Relaxed structures from a DFT study of interstitial H near the interface of SiO2 on Si0.75Ge0.25(110) strained to Si

They can include metastable forms and reference structures, such as a clean host or a free molecule. Learned potentials proposed many of the starting structures, and made any amorphous part.

A periodic cell (Ge24H7O73Si128, net moment 1 μB), relaxed in r2SCAN:
232
Lattice="10.8886 0 0 0 11.5491 0 -0.1192 0.8476 31.2664" pbc="T T T"
Si 8.165 6.109 0.384
H 9.654 5.965 0.539
Si 1.527 0.341 0.619
Si 7.966 2.171 0.612
Si 1.481 4.112 0.572
Si 2.827 6.053 0.703
Si 1.437 7.915 0.676
Si 2.737 9.88 0.726
Si 2.919 2.241 0.783
Si 6.844 4.206 0.836
Si 6.815 7.996 0.807
Si 8.082 9.958 0.785
Si 6.643 0.24 0.851
Si 0.033 0.311 2.51
Si 9.508 2.198 2.463
Si 0.02 4.12 2.512
Ge 0.006 7.974 2.613
Si 9.535 9.949 2.623
Si 4.057 6.061 2.703
Si 4.036 9.905 2.693
Si 5.373 0.269 2.789
Si 4.102 2.227 2.78
Ge 5.485 4.171 2.78
Si 9.541 6.027 2.775
Ge 5.457 7.988 2.75
Si 1.282 0.286 4.538
Si 8.175 2.204 4.477
Si 1.314 4.169 4.52
Si 6.794 0.307 4.635
Ge 2.661 2.22 4.646
Si 2.694 6.063 4.602
Si 1.328 7.967 4.629
Ge 2.689 9.914 4.641
Ge 8.194 9.924 4.614
Si 6.861 4.134 4.693
Si 8.183 6.06 4.677
Si 6.822 7.973 4.688
Si -0.008 0.261 6.506
Ge 9.488 2.182 6.487
Ge 0.001 4.162 6.522
Si 4.091 6.06 6.516
Si 5.472 0.274 6.58
Ge 4.085 2.217 6.616
Si 5.471 4.153 6.579
Si 9.528 6.104 6.58
Si -0.002 8.001 6.572
Si 5.437 7.994 6.587
Si 4.093 9.92 6.588
Si 9.532 9.909 6.585
Ge 1.35 0.284 8.485
Si 6.807 0.283 8.504
Si 8.142 2.206 8.474
Si 1.348 4.122 8.506
Si 6.786 4.116 8.511
Ge 2.726 6.068 8.484
Ge 8.133 6.078 8.501
Si 1.351 8.017 8.501
Si 6.762 8.025 8.537
Si 2.746 9.896 8.521
Si 8.163 9.916 8.505
Si 2.709 2.233 8.553
Si -0.03 0.289 10.449
Si 9.497 2.207 10.403
Si -0.003 4.104 10.431
Si 4.087 6.103 10.438
Si 9.521 9.917 10.428
Ge 5.417 0.284 10.456
Si 4.021 2.217 10.483
Ge 5.423 4.14 10.473
Ge 9.554 6.08 10.459
Si 0.025 8.037 10.453
Si 5.437 8.007 10.487
Si 4.045 9.883 10.484
Si 8.136 2.212 12.326
Si 2.685 2.205 12.41
Si 1.328 4.121 12.369
Si 6.785 4.113 12.429
Ge 2.684 6.084 12.361
Ge 8.136 6.072 12.427
Si 1.316 8.039 12.425
Si 6.748 8.012 12.445
Si 2.713 9.921 12.429
Ge 8.166 9.918 12.398
Si 1.349 11.825 12.369
Si 6.782 11.854 12.412
Si 4.058 2.191 14.319
Ge 9.524 2.239 14.252
Si 5.426 4.092 14.345
Si 0.01 4.173 14.31
Ge 4.102 6.087 14.341
Si 9.532 6.083 14.343
Si 5.422 11.846 14.33
Si -0.026 8.001 14.369
Si 5.427 8.054 14.399
Si 4.034 9.941 14.398
Si 9.489 9.886 14.386
Ge 0.016 11.803 14.354
Si 1.452 4.119 16.17
Ge 8.078 6.074 16.23
Si 2.773 2.189 16.273
Ge 8.206 2.216 16.266
Si 6.74 4.111 16.282
Si 2.721 6.055 16.268
Si 8.081 9.932 16.271
Si 1.347 11.871 16.343
Si 6.76 11.852 16.257
Ge 1.303 7.995 16.378
Si 6.694 8.042 16.388
Si 2.705 9.948 16.379
Si 0.19 4.215 18.092
Si 9.514 5.957 18.088
Si 4.104 2.206 18.224
Si 9.667 2.342 18.176
Si 5.432 4.135 18.247
Si 4.025 6.018 18.203
Si 9.405 9.992 18.186
Si 5.452 11.831 18.209
Si 5.273 7.979 18.343
Si 10.66 7.996 18.267
Si -0.035 11.83 18.272
Si 4.001 10.008 18.371
H 3.184 2.185 19.401
O 8.592 2.756 19.356
O 8.602 5.512 19.397
O 1.049 4.359 19.51
O 6.438 11.779 19.528
O 6.37 4.136 19.612
O 3.089 6.034 19.558
O 8.517 10.132 19.574
O 0.858 11.607 19.64
O 6.077 7.72 19.776
O 3.134 10.299 19.756
Si 7.951 4.127 19.941
Si 1.913 5.375 20.441
Si 0.282 7.958 20.543
Si 7.414 10.901 20.466
Si 1.786 10.674 20.588
O 1.003 6.577 21.024
O 1.094 9.279 21.017
H 9.847 8.011 21.192
Si 6.086 8.235 21.302
O 6.611 9.765 21.294
O 8.274 4.066 21.498
O 8.076 11.931 21.518
O 2.53 4.567 21.682
O 4.618 8.244 22.003
O 1.998 11.488 21.956
O 6.997 7.245 22.221
O 3.114 2.146 22.562
O 4.978 4.02 22.593
Si 3.381 3.729 22.742
Si 8.751 4.604 22.923
O 9.205 6.169 22.903
Si 7.703 0.858 23.02
O 6.592 2.022 23.048
Si 2.113 1.021 23.148
Si 8.133 7.294 23.384
O 10.006 3.754 23.452
O 0.725 1.712 23.617
Si 6.103 3.446 23.623
Si 4.45 8.366 23.613
O 8.442 8.886 23.604
O 9.042 1.317 23.771
O 7.408 4.384 23.824
O 7.044 11.171 23.79
O 3.238 9.34 24.009
Si 10.235 2.318 24.17
O 4.083 6.898 24.214
O 5.849 8.916 24.233
O 2.947 4.073 24.274
Si 7.257 9.708 24.393
O 2.723 11.844 24.465
H 0.397 9.283 24.82
O 0.812 10.147 24.822
O 7.845 6.83 24.919
Si 2.41 10.338 24.982
O 5.363 3.336 25.07
Si 3.903 3.841 25.572
Si 3.554 6.733 25.743
O 10.158 2.557 25.779
O 1.941 6.954 25.828
O 7.624 9.907 25.957
Si 8.761 6.479 26.204
O 10.231 7.198 26.162
O 9.075 4.895 26.304
O 3.975 5.28 26.32
O 3.283 2.721 26.54
O 2.867 10.121 26.527
H 6.696 12.241 26.451
O 4.28 7.898 26.576
Si 9.472 3.457 26.937
Si 0.766 7.064 26.934
Si 6.795 10.88 26.975
O 5.335 10.261 27.182
Si 4.048 9.325 27.297
O 7.893 7.037 27.432
O 8.136 2.802 27.594
O 1.376 1.352 27.791
O 0.84 5.811 27.926
O 1.028 8.348 27.87
Si 2.648 2.326 27.958
O 10.467 3.617 28.208
O 7.501 10.897 28.431
O 9.883 12.062 28.551
O 2.166 3.678 28.717
O 9.71 9.458 28.7
Si 0.774 4.495 28.838
Si 7.213 6.549 28.797
O 3.718 1.525 28.878
O 7.355 4.955 28.858
O 5.668 7.017 28.904
O 3.833 8.958 28.866
Si 7.454 3.359 28.956
Si 0.555 12.159 28.964
O 5.939 2.828 29.064
Si 0.384 9.219 29.053
O 1.136 10.652 29.13
Si 8.953 10.838 29.085
Si 4.704 7.956 29.809
Si 4.797 2.102 29.932
O 8.054 7.187 30.006
O 8.321 2.937 30.276
O 0.687 1.361 30.398
O 0.529 4.871 30.395
O 0.5 8.544 30.517
O 3.688 7.007 30.639
O 8.886 10.939 30.693
O 5.49 0.938 30.815
O 5.617 8.835 30.815
O 4.017 3.126 30.917
H 3.566 10.69 30.855
H 5.717 5.137 31.01

A periodic cell (Ge24H7O73Si128, net moment 1 μB), relaxed in r2SCAN:
232
Lattice="10.8886 0 0 0 11.5491 0 -0.1192 0.8476 31.2664" pbc="T T T"
Si 1.491 4.079 0.544
Si 1.504 0.324 0.607
Si 7.958 2.153 0.627
Si 7.999 5.977 0.618
Si 1.468 7.895 0.624
Si 2.841 6.012 0.663
Si 2.73 9.878 0.685
Si 6.608 0.27 0.843
Si 2.909 2.2 0.768
Si 6.688 4.089 0.823
Si 8.312 10.278 0.831
Si 6.501 7.694 0.934
H 7.519 8.891 1.001
Si 0.066 0.352 2.528
Si 9.501 2.204 2.464
Si 0.019 4.12 2.459
Si 9.499 6.027 2.469
Ge 0.033 7.945 2.545
Si 3.988 6.004 2.714
Si 3.97 9.918 2.684
Si 9.65 9.974 2.668
Si 5.352 0.238 2.786
Si 4.05 2.174 2.789
Ge 5.412 4.112 2.802
Ge 5.298 7.973 2.888
Si 8.172 2.196 4.472
Si 1.266 4.147 4.502
Si 8.205 6.038 4.496
Si 1.26 0.307 4.576
Si 6.797 0.291 4.615
Si 2.649 6.027 4.614
Si 1.298 7.941 4.602
Ge 2.636 9.911 4.638
Ge 8.192 9.901 4.593
Ge 2.642 2.217 4.665
Si 6.859 4.124 4.657
Si 6.833 7.941 4.679
Si 10.85 0.245 6.525
Ge 9.46 2.164 6.495
Ge 10.858 4.142 6.504
Si 4.083 6.042 6.506
Si 9.494 6.086 6.469
Si 10.862 7.976 6.542
Si 5.463 0.255 6.558
Ge 4.099 2.218 6.604
Si 5.482 4.153 6.562
Si 5.436 7.97 6.576
Si 4.085 9.898 6.56
Si 9.515 9.889 6.584
Ge 8.13 6.062 8.434
Ge 1.346 0.264 8.478
Si 6.79 0.26 8.492
Si 2.705 2.219 8.534
Si 8.121 2.185 8.481
Si 1.333 4.105 8.484
Si 6.781 4.106 8.501
Ge 2.715 6.05 8.473
Si 1.335 7.997 8.472
Si 6.75 8.004 8.531
Si 2.74 9.872 8.497
Si 8.15 9.897 8.497
Si 9.49 2.184 10.401
Si -0.011 4.081 10.415
Si 4.076 6.082 10.431
Ge 9.55 6.062 10.41
Si 0.022 8.018 10.432
Si 9.517 9.898 10.412
Si -0.032 11.818 10.443
Ge 5.403 11.809 10.445
Si 4.011 2.198 10.47
Ge 5.415 4.121 10.46
Si 5.428 7.983 10.481
Si 4.033 9.858 10.469
Si 8.134 2.188 12.327
Si 2.679 2.183 12.399
Si 1.318 4.096 12.357
Si 6.782 4.09 12.415
Ge 8.136 6.05 12.392
Ge 2.676 6.059 12.355
Si 1.308 8.015 12.409
Si 6.745 7.989 12.436
Si 2.706 9.895 12.42
Ge 8.164 9.894 12.387
Si 1.343 11.802 12.366
Si 6.777 11.83 12.401
Si 4.058 2.167 14.308
Ge 9.519 2.211 14.26
Si 0.008 4.147 14.302
Si 5.426 4.068 14.333
Ge 4.099 6.062 14.333
Si 9.529 6.058 14.315
Si 5.42 11.82 14.324
Si -0.029 7.975 14.356
Si 5.425 8.029 14.395
Si 4.031 9.916 14.39
Si 9.485 9.861 14.378
Ge 0.016 11.775 14.356
Si 1.456 4.093 16.16
Ge 8.079 6.049 16.207
Si 2.777 2.162 16.266
Ge 8.199 2.188 16.279
Si 6.739 4.087 16.272
Si 2.727 6.03 16.267
Si 8.079 9.904 16.264
Si 1.352 11.843 16.344
Si 6.755 11.821 16.257
Ge 1.307 7.968 16.366
Si 6.693 8.014 16.389
Si 2.711 9.918 16.378
Si 0.189 4.188 18.077
Si 9.519 5.936 18.064
Si 4.11 2.175 18.22
Si 9.664 2.32 18.188
Si 5.439 4.104 18.241
Si 4.031 5.987 18.206
Si 9.411 9.963 18.173
Si 5.451 11.792 18.213
Si 10.669 7.97 18.257
Si -0.035 11.806 18.27
Si 5.289 7.941 18.363
Si 4.002 9.968 18.381
H 3.188 2.162 19.395
O 8.628 2.748 19.401
O 8.602 5.503 19.373
O 1.043 4.334 19.499
O 6.437 11.733 19.537
O 6.383 4.105 19.603
O 3.097 5.995 19.564
O 8.523 10.092 19.565
O 0.851 11.579 19.642
O 6.104 7.674 19.796
O 3.126 10.263 19.762
Si 7.962 4.126 19.944
Si 1.911 5.34 20.434
Si 0.279 7.923 20.538
Si 7.426 10.858 20.463
Si 1.776 10.643 20.588
O 1.008 6.546 21.023
O 1.079 9.251 21.022
H 9.844 7.96 21.188
Si 6.108 8.194 21.321
O 6.646 9.72 21.312
O 8.263 4.127 21.507
O 8.096 11.891 21.511
O 2.516 4.515 21.674
O 4.624 8.223 21.991
O 1.988 11.463 21.957
O 6.982 7.217 22.297
O 3.13 2.107 22.592
O 4.975 3.999 22.581
Si 3.38 3.698 22.737
Si 7.718 0.842 22.999
O 6.624 2.023 23
Si 8.741 4.607 22.951
O 9.194 6.17 23.015
Si 2.112 0.985 23.156
O 9.995 3.732 23.447
Si 8.103 7.281 23.481
O 0.735 1.699 23.63
Si 6.106 3.423 23.604
Si 4.444 8.343 23.597
O 8.418 8.875 23.658
O 9.055 1.286 23.762
O 7.395 4.376 23.846
O 7.033 11.18 23.79
O 3.195 9.274 23.978
Si 10.235 2.299 24.166
O 4.131 6.866 24.208
O 5.814 8.942 24.239
O 2.953 4.065 24.267
Si 7.228 9.721 24.405
O 2.704 11.783 24.47
H 0.371 9.226 24.782
O 0.786 10.089 24.835
O 5.358 3.27 25.046
O 7.824 6.856 25.043
Si 2.387 10.272 24.967
Si 3.913 3.804 25.555
Si 3.618 6.695 25.738
O 10.144 2.541 25.775
O 2.011 6.942 25.833
O 7.581 9.925 25.972
O 10.293 7.164 26.112
O 9.082 4.889 26.329
O 4.022 5.237 26.312
Si 8.814 6.483 26.272
O 3.273 2.69 26.517
O 2.866 10.027 26.503
H 6.651 12.261 26.481
O 4.369 7.846 26.578
Si 9.474 3.442 26.94
Si 0.812 7.033 26.912
Si 6.759 10.895 26.992
O 5.305 10.27 27.218
Si 4.064 9.271 27.281
O 8.136 2.799 27.604
O 8.135 7.046 27.624
O 1.383 1.319 27.782
Si 2.658 2.292 27.941
O 0.873 5.765 27.887
O 1.035 8.31 27.864
O 10.482 3.582 28.203
O 7.487 10.895 28.439
O 9.877 12.04 28.527
O 2.182 3.639 28.713
O 9.701 9.432 28.665
O 3.744 1.492 28.842
Si 0.793 4.464 28.818
O 3.837 8.871 28.842
O 7.409 4.952 28.924
Si 0.55 12.134 28.949
Si 7.465 3.35 28.975
Si 7.42 6.551 28.976
Si 0.375 9.188 29.03
Si 8.953 10.813 29.049
O 5.936 2.85 29.056
O 5.9 7.121 29.052
O 1.123 10.624 29.111
Si 4.727 7.934 29.82
Si 4.811 2.074 29.904
O 8.313 2.887 30.291
O 8.293 7.016 30.276
O 0.659 1.334 30.384
O 0.539 4.856 30.367
O 0.486 8.514 30.493
O 3.745 6.918 30.613
O 8.903 10.868 30.666
O 5.537 0.907 30.763
H 3.564 10.747 30.819
O 4.018 3.056 30.916
O 5.47 8.906 30.896
H 5.605 5.015 30.965

A periodic cell (Ge24H7O73Si128, charge +1), relaxed in r2SCAN:
232
Lattice="10.8886 0 0 0 11.5491 0 -0.1192 0.8476 31.2664" pbc="T T T"
Si 1.467 4.087 0.546
Si 7.809 9.936 0.533
Si 1.523 0.328 0.585
Si 7.955 2.181 0.618
Si 7.98 6.087 0.607
Si 1.491 7.9 0.607
Si 2.844 6.001 0.655
Si 2.745 9.885 0.679
Si 2.898 2.229 0.765
Si 6.697 4.145 0.829
Si 6.608 7.958 0.794
Si 6.571 0.31 0.862
H 8.64 9.634 1.825
Si 0.05 0.358 2.487
Si 9.483 2.213 2.465
Si 0.009 4.126 2.461
Si 9.486 6.036 2.465
Ge 0.1 7.892 2.578
Si 4.029 6.049 2.691
Si 3.982 9.91 2.686
Si 5.336 0.252 2.81
Si 4.043 2.195 2.784
Ge 5.415 4.13 2.804
Ge 5.392 8.008 2.803
Si 9.782 9.92 2.908
Si 8.167 2.201 4.479
Si 1.282 4.163 4.495
Si 8.209 6.044 4.502
Si 1.252 0.273 4.562
Si 6.795 0.301 4.631
Si 2.696 6.029 4.607
Si 1.337 7.928 4.646
Ge 2.658 9.902 4.642
Ge 2.622 2.21 4.652
Si 6.858 4.134 4.661
Si 6.834 7.94 4.675
Ge 8.188 9.908 4.692
Si 10.86 0.253 6.529
Ge 9.473 2.175 6.493
Ge -0.012 4.153 6.506
Si 4.096 6.038 6.515
Si 9.501 6.087 6.478
Si 5.465 0.257 6.574
Ge 4.084 2.21 6.602
Si 5.483 4.142 6.566
Si -0.015 7.972 6.569
Si 5.442 7.973 6.577
Si 4.09 9.9 6.572
Si 9.534 9.891 6.646
Ge 8.129 6.061 8.437
Ge 1.356 0.271 8.488
Si 6.796 0.268 8.506
Si 2.711 2.223 8.544
Si 8.132 2.19 8.481
Si 1.343 4.109 8.49
Si 6.782 4.101 8.506
Ge 2.728 6.049 8.483
Si 1.349 7.993 8.494
Si 6.754 8.003 8.535
Si 2.744 9.875 8.51
Si 8.146 9.898 8.539
Si 9.497 2.188 10.405
Si -0.006 4.087 10.418
Si 4.083 6.084 10.442
Ge 9.549 6.062 10.412
Si 0.024 8.017 10.446
Si 9.522 9.9 10.442
Si 4.019 2.204 10.479
Ge 5.424 4.125 10.472
Si 5.433 7.987 10.487
Si 4.041 9.864 10.479
Si -0.028 11.821 10.452
Ge 5.409 11.816 10.459
Si 8.139 2.192 12.332
Si 2.683 2.189 12.406
Si 1.324 4.102 12.361
Si 6.789 4.094 12.425
Ge 2.682 6.064 12.364
Ge 8.139 6.054 12.396
Si 1.315 8.019 12.42
Si 6.749 7.993 12.443
Si 2.711 9.901 12.427
Ge 8.166 9.899 12.407
Si 1.35 11.807 12.372
Si 6.782 11.835 12.413
Si 4.061 2.173 14.316
Ge 9.524 2.218 14.264
Si 5.43 4.073 14.343
Si 0.011 4.152 14.305
Ge 4.106 6.066 14.341
Si 9.535 6.064 14.319
Si 5.422 11.827 14.332
Si -0.023 7.981 14.367
Si 5.428 8.034 14.399
Si 4.036 9.921 14.397
Si 9.492 9.867 14.39
Ge 0.019 11.783 14.36
Si 1.46 4.099 16.161
Ge 8.08 6.056 16.206
Si 2.78 2.168 16.273
Ge 8.202 2.195 16.281
Si 6.742 4.093 16.28
Si 2.73 6.035 16.27
Si 8.081 9.911 16.27
Si 1.355 11.849 16.348
Si 6.758 11.829 16.263
Ge 1.312 7.973 16.374
Si 6.696 8.02 16.391
Si 2.714 9.925 16.384
Si 0.188 4.196 18.075
Si 9.52 5.944 18.061
Si 4.113 2.182 18.227
Si 9.667 2.327 18.191
Si 4.034 5.995 18.211
Si 9.413 9.967 18.179
Si 5.455 11.801 18.221
Si 5.44 4.112 18.252
Si 10.671 7.976 18.261
Si -0.035 11.812 18.275
Si 5.292 7.948 18.365
Si 4.006 9.976 18.387
H 3.185 2.167 19.399
O 8.624 2.756 19.395
O 8.597 5.511 19.363
O 1.045 4.343 19.492
O 6.445 11.741 19.537
O 6.384 4.113 19.612
O 3.091 6.01 19.56
O 8.522 10.09 19.566
O 0.856 11.584 19.641
O 6.11 7.68 19.792
O 3.128 10.27 19.764
Si 7.965 4.135 19.945
Si 1.91 5.347 20.432
Si 0.28 7.928 20.544
Si 7.429 10.861 20.467
Si 1.778 10.649 20.593
O 1.005 6.548 21.026
O 1.081 9.256 21.024
H 9.843 7.968 21.19
Si 6.101 8.2 21.318
O 6.64 9.727 21.312
O 8.285 4.14 21.503
O 8.106 11.889 21.512
O 2.519 4.515 21.661
O 4.612 8.228 21.973
O 1.983 11.469 21.96
O 6.971 7.224 22.298
O 3.134 2.109 22.59
O 4.977 4.005 22.569
Si 3.383 3.701 22.726
Si 7.722 0.85 22.997
O 6.632 2.034 22.983
Si 8.746 4.62 22.953
O 9.188 6.187 23.023
Si 2.113 0.993 23.158
O 9.998 3.748 23.457
Si 8.087 7.289 23.486
O 0.739 1.712 23.634
Si 6.108 3.429 23.59
Si 4.419 8.348 23.577
O 8.395 8.883 23.672
O 9.058 1.297 23.762
O 7.394 4.385 23.837
O 7.029 11.196 23.792
O 3.162 9.271 23.955
Si 10.238 2.31 24.166
O 4.108 6.869 24.186
O 5.781 8.963 24.224
O 2.953 4.074 24.255
Si 7.198 9.733 24.403
O 2.703 11.785 24.472
H 0.366 9.243 24.671
O 0.772 10.093 24.852
O 5.36 3.272 25.032
O 7.8 6.858 25.045
Si 2.376 10.273 24.956
Si 3.917 3.811 25.537
Si 3.612 6.696 25.721
O 10.143 2.546 25.778
O 2.007 6.946 25.846
O 7.523 9.932 25.979
O 10.28 7.161 26.095
O 9.06 4.89 26.329
O 4.025 5.242 26.299
Si 8.8 6.485 26.263
O 3.273 2.701 26.503
O 4.383 7.846 26.545
O 2.868 10.022 26.489
H 6.537 12.253 26.472
Si 9.463 3.445 26.934
Si 0.793 7.046 26.903
Si 6.703 10.899 26.998
Si 4.039 9.243 27.281
O 5.285 10.237 27.324
O 8.127 2.794 27.604
O 8.133 7.054 27.622
O 1.381 1.331 27.765
Si 2.644 2.318 27.921
O 0.838 5.794 27.902
O 0.996 8.33 27.855
O 10.461 3.593 28.207
O 7.478 10.951 28.425
O 9.881 12.069 28.532
O 2.161 3.663 28.692
O 9.681 9.46 28.691
O 3.723 1.532 28.845
Si 0.771 4.482 28.813
O 3.758 8.78 28.819
O 7.434 4.955 28.941
Si 0.558 12.148 28.936
Si 7.467 3.355 28.971
Si 7.426 6.554 28.971
Si 0.359 9.204 29.028
Si 8.941 10.853 29.033
O 5.931 2.878 29.066
O 5.899 7.103 29.06
O 1.117 10.636 29.11
Si 4.685 7.882 29.799
Si 4.778 2.136 29.899
O 8.309 2.883 30.295
O 8.308 7.022 30.269
O 0.675 1.348 30.374
O 0.524 4.859 30.372
O 0.473 8.539 30.502
O 3.726 6.843 30.595
O 8.828 10.936 30.661
O 5.462 0.979 30.802
H 3.572 10.759 30.809
O 3.986 3.138 30.897
O 5.364 8.892 30.867
H 5.612 5.04 30.973

A periodic cell (Ge24H7O73Si128, charge +1), relaxed in r2SCAN:
232
Lattice="10.8886 0 0 0 11.5491 0 -0.1192 0.8476 31.2664" pbc="T T T"
Si 1.486 4.09 0.525
Si 1.5 0.323 0.634
Si 7.946 2.158 0.61
Si 2.809 6.044 0.642
Si 7.957 6.054 0.636
Si 1.425 7.934 0.657
Si 2.733 9.885 0.715
Si 6.649 0.211 0.788
Si 2.901 2.206 0.757
Si 6.664 4.115 0.818
Si 6.652 7.972 0.882
Si 8.003 9.865 0.903
Si 0.015 4.109 2.449
Si 0.002 0.308 2.508
Si 9.484 2.198 2.451
Si 9.485 6.009 2.467
Ge 0.009 7.933 2.591
Si 9.548 9.922 2.643
Si 5.373 0.224 2.75
Si 3.974 6.038 2.692
Si 3.987 9.9 2.701
Si 4.052 2.163 2.768
Ge 5.381 4.124 2.793
Ge 5.352 7.969 2.829
Si 1.23 0.266 4.55
Si 8.147 2.193 4.46
Si 1.278 4.14 4.486
Si 8.192 6.032 4.499
Si 6.778 0.287 4.609
Ge 2.621 2.184 4.635
Si 6.834 4.127 4.648
Si 2.65 6.031 4.607
Si 1.298 7.939 4.626
Ge 2.638 9.901 4.641
Ge 8.165 9.894 4.614
Si 6.812 7.93 4.681
Si 10.839 0.243 6.513
Ge 9.45 2.166 6.48
Ge -0.025 4.137 6.494
Si 4.069 6.035 6.507
Si 9.492 6.076 6.468
Si 5.449 0.252 6.557
Ge 4.068 2.201 6.592
Si 5.459 4.138 6.555
Si 5.423 7.963 6.58
Si 10.853 7.972 6.558
Si 4.074 9.893 6.568
Si 9.506 9.883 6.586
Ge 8.118 6.054 8.428
Ge 1.334 0.264 8.476
Si 6.782 0.261 8.49
Si 2.693 2.215 8.534
Si 8.114 2.186 8.471
Si 1.327 4.101 8.483
Si 6.765 4.098 8.494
Ge 2.708 6.044 8.478
Si 1.33 7.99 8.484
Si 6.742 7.998 8.531
Si 2.728 9.871 8.505
Si 8.135 9.893 8.502
Si 9.481 2.184 10.398
Si -0.02 4.082 10.413
Si 4.068 6.081 10.435
Ge 9.536 6.058 10.405
Si 0.009 8.015 10.438
Si 9.506 9.896 10.418
Ge 5.398 11.812 10.448
Si 10.845 11.817 10.444
Si 4.005 2.198 10.469
Ge 5.409 4.121 10.463
Si 5.421 7.983 10.484
Si 4.028 9.86 10.474
Si 8.128 2.191 12.33
Si 2.673 2.186 12.4
Si 1.312 4.099 12.357
Si 6.776 4.093 12.418
Ge 2.67 6.062 12.36
Ge 8.128 6.052 12.392
Si 1.302 8.018 12.414
Si 6.738 7.991 12.441
Si 2.701 9.899 12.424
Ge 8.155 9.898 12.392
Si 1.337 11.805 12.366
Si 6.77 11.833 12.405
Si 4.051 2.173 14.31
Ge 9.514 2.217 14.265
Si 5.42 4.074 14.338
Si 0.003 4.152 14.304
Ge 4.095 6.067 14.338
Si 9.525 6.064 14.315
Si 5.414 11.827 14.329
Si -0.033 7.982 14.362
Si 5.42 8.034 14.401
Si 4.027 9.921 14.397
Si 9.481 9.867 14.381
Ge 0.01 11.782 14.357
Si 1.453 4.103 16.162
Ge 8.075 6.058 16.207
Si 2.772 2.171 16.269
Ge 8.194 2.195 16.286
Si 6.736 4.095 16.276
Si 2.726 6.038 16.274
Si 8.075 9.912 16.268
Si 6.747 11.829 16.264
Si 1.349 11.851 16.347
Ge 1.306 7.976 16.37
Si 6.689 8.022 16.395
Si 2.708 9.926 16.388
Si 0.185 4.201 18.08
Si 9.516 5.949 18.064
Si 4.105 2.185 18.224
Si 9.661 2.334 18.197
Si 5.437 4.112 18.247
Si 4.034 5.996 18.215
Si 9.409 9.976 18.177
Si 5.444 11.803 18.225
Si 10.667 7.983 18.26
Si -0.039 11.819 18.275
Si 5.291 7.95 18.377
Si 3.997 9.975 18.397
H 3.178 2.175 19.396
O 8.631 2.765 19.414
O 8.594 5.518 19.369
O 1.041 4.348 19.501
O 6.437 11.751 19.543
O 6.381 4.113 19.609
O 3.099 6.002 19.571
O 8.523 10.108 19.569
O 0.848 11.589 19.648
O 6.113 7.688 19.807
O 3.112 10.26 19.777
Si 7.96 4.143 19.95
Si 1.91 5.348 20.439
Si 0.276 7.93 20.542
Si 7.428 10.877 20.468
Si 1.764 10.652 20.599
O 1.013 6.558 21.029
O 1.053 9.268 21.049
H 9.836 7.955 21.187
Si 6.122 8.211 21.331
O 6.651 9.741 21.322
O 8.26 4.163 21.514
O 8.1 11.905 21.52
O 2.513 4.515 21.676
O 4.641 8.236 22.006
O 1.963 11.47 21.976
O 7.004 7.249 22.316
O 3.137 2.113 22.612
O 4.976 4.012 22.587
Si 3.381 3.709 22.742
Si 7.723 0.861 23.006
O 6.641 2.05 23.007
Si 8.738 4.634 22.96
O 9.204 6.193 23.039
Si 2.112 0.998 23.17
O 9.986 3.747 23.452
Si 8.12 7.311 23.503
O 0.737 1.715 23.647
Si 6.108 3.444 23.611
Si 4.464 8.358 23.609
O 8.433 8.909 23.685
O 9.067 1.287 23.77
O 7.034 11.208 23.81
O 7.391 4.405 23.857
O 3.214 9.293 23.983
Si 10.234 2.318 24.171
O 4.161 6.883 24.226
H 0.362 9.645 24.178
O 2.955 4.086 24.272
O 5.827 8.964 24.264
Si 7.234 9.75 24.425
O 2.68 11.774 24.482
O 0.804 9.913 24.986
Si 2.386 10.258 24.984
O 5.357 3.277 25.051
O 7.841 6.891 25.067
Si 3.914 3.82 25.558
O 10.136 2.557 25.782
Si 3.638 6.708 25.751
O 2.033 6.954 25.837
O 7.579 9.971 25.999
O 10.3 7.191 26.174
O 4.039 5.248 26.323
Si 8.823 6.51 26.299
O 9.084 4.913 26.352
O 3.256 2.709 26.517
O 2.852 10.039 26.527
H 6.661 0.756 26.572
O 4.376 7.864 26.601
Si 9.467 3.459 26.944
Si 0.838 7.018 26.911
Si 6.735 10.917 27.017
O 5.285 10.3 27.232
Si 4.053 9.284 27.3
O 8.123 2.816 27.6
O 8.127 7.067 27.647
O 1.354 1.336 27.78
O 0.892 5.705 27.828
Si 2.649 2.294 27.935
O 1.119 8.208 27.98
O 10.465 3.564 28.222
O 9.755 9.417 28.53
O 7.467 10.86 28.49
O 9.849 12.037 28.623
O 2.172 3.615 28.747
O 3.736 1.479 28.823
Si 0.787 4.451 28.811
O 7.394 4.967 28.943
O 3.837 8.902 28.864
Si 7.454 3.366 28.969
Si 7.415 6.566 28.996
Si 0.414 9.192 29.001
O 1.144 10.631 29.049
Si 8.965 10.743 28.96
Si 0.557 12.141 28.958
O 5.929 2.852 29.054
O 5.903 7.148 29.085
Si 4.744 7.986 29.849
Si 4.802 2.062 29.887
O 8.313 2.902 30.281
O 8.301 7.029 30.294
O 0.655 1.3 30.406
O 0.53 4.882 30.352
O 3.754 6.973 30.638
O 0.289 8.728 30.569
O 5.536 0.89 30.733
O 8.959 10.512 30.684
H 3.542 10.742 30.828
O 4.008 3.032 30.908
O 5.491 8.985 30.881
H 9.626 9.802 30.871
H 5.58 5.022 30.961
